Relaxed structures: P63/mmc Mg(0001) on P63/mmc La(0001)

13 cells of Mg(0001) on 9 of La(0001), with [52-70] along [11-20]; the film is strained by −0.7% and −0.7% in the plane and +0.5% along its normal. The learned potential PET-MAD placed the film on the substrate, for up to three pairs of terminations. DFT then relaxed up to 6 Å on each side of the interface, with the rest of the substrate held and the rest of the film rigid, and the same atoms of each slab alone.

The strained slab of P63/mmc Mg(0001) alone (Mg65), relaxed in r2SCAN+rVV10:
65
Lattice="11.2508 0 0 -5.6254 9.7435 0 0 0 24" pbc="T T F"
Mg 3.651 0.137 6.776
Mg 6.68 0.887 6.77
Mg 9.707 1.633 6.774
Mg 1.486 2.383 6.774
Mg 4.516 3.135 6.774
Mg 7.544 3.885 6.775
Mg -0.678 4.63 6.773
Mg 2.352 5.382 6.775
Mg 5.38 6.134 6.774
Mg -2.84 6.882 6.776
Mg 0.189 7.628 6.774
Mg 3.216 8.38 6.777
Mg -5.004 9.128 6.773
Mg 8.412 0.387 9.402
Mg 0.191 1.137 9.399
Mg 3.222 1.888 9.4
Mg 6.25 2.634 9.4
Mg 9.278 3.385 9.4
Mg 1.057 4.134 9.4
Mg 4.087 4.885 9.401
Mg 7.115 5.635 9.4
Mg -1.108 6.383 9.402
Mg 1.922 7.132 9.4
Mg 4.952 7.882 9.402
Mg -3.271 8.634 9.401
Mg -0.243 9.381 9.398
Mg 3.653 0.137 12
Mg 6.682 0.887 12
Mg 9.711 1.636 12
Mg 1.49 2.386 12
Mg 4.519 3.135 12
Mg 7.548 3.885 12
Mg -0.674 4.634 12
Mg 2.355 5.384 12
Mg 5.384 6.133 12
Mg -2.837 6.883 12
Mg 0.192 7.632 12
Mg 3.221 8.382 12
Mg -5.001 9.131 12
Mg 8.415 0.386 14.605
Mg 0.193 1.136 14.605
Mg 3.222 1.885 14.605
Mg 6.252 2.635 14.605
Mg 9.281 3.384 14.605
Mg 1.059 4.134 14.605
Mg 4.088 4.883 14.605
Mg 7.117 5.633 14.605
Mg -1.105 6.382 14.605
Mg 1.924 7.132 14.605
Mg 4.953 7.881 14.605
Mg -3.268 8.631 14.605
Mg -0.239 9.38 14.605
Mg 3.654 0.137 17.23
Mg 6.683 0.886 17.23
Mg 9.712 1.636 17.23
Mg 1.49 2.385 17.23
Mg 4.519 3.135 17.23
Mg 7.548 3.884 17.23
Mg -0.673 4.634 17.23
Mg 2.356 5.383 17.23
Mg 5.385 6.133 17.23
Mg -2.837 6.882 17.23
Mg 0.192 7.632 17.23
Mg 3.221 8.381 17.23
Mg -5.001 9.131 17.23
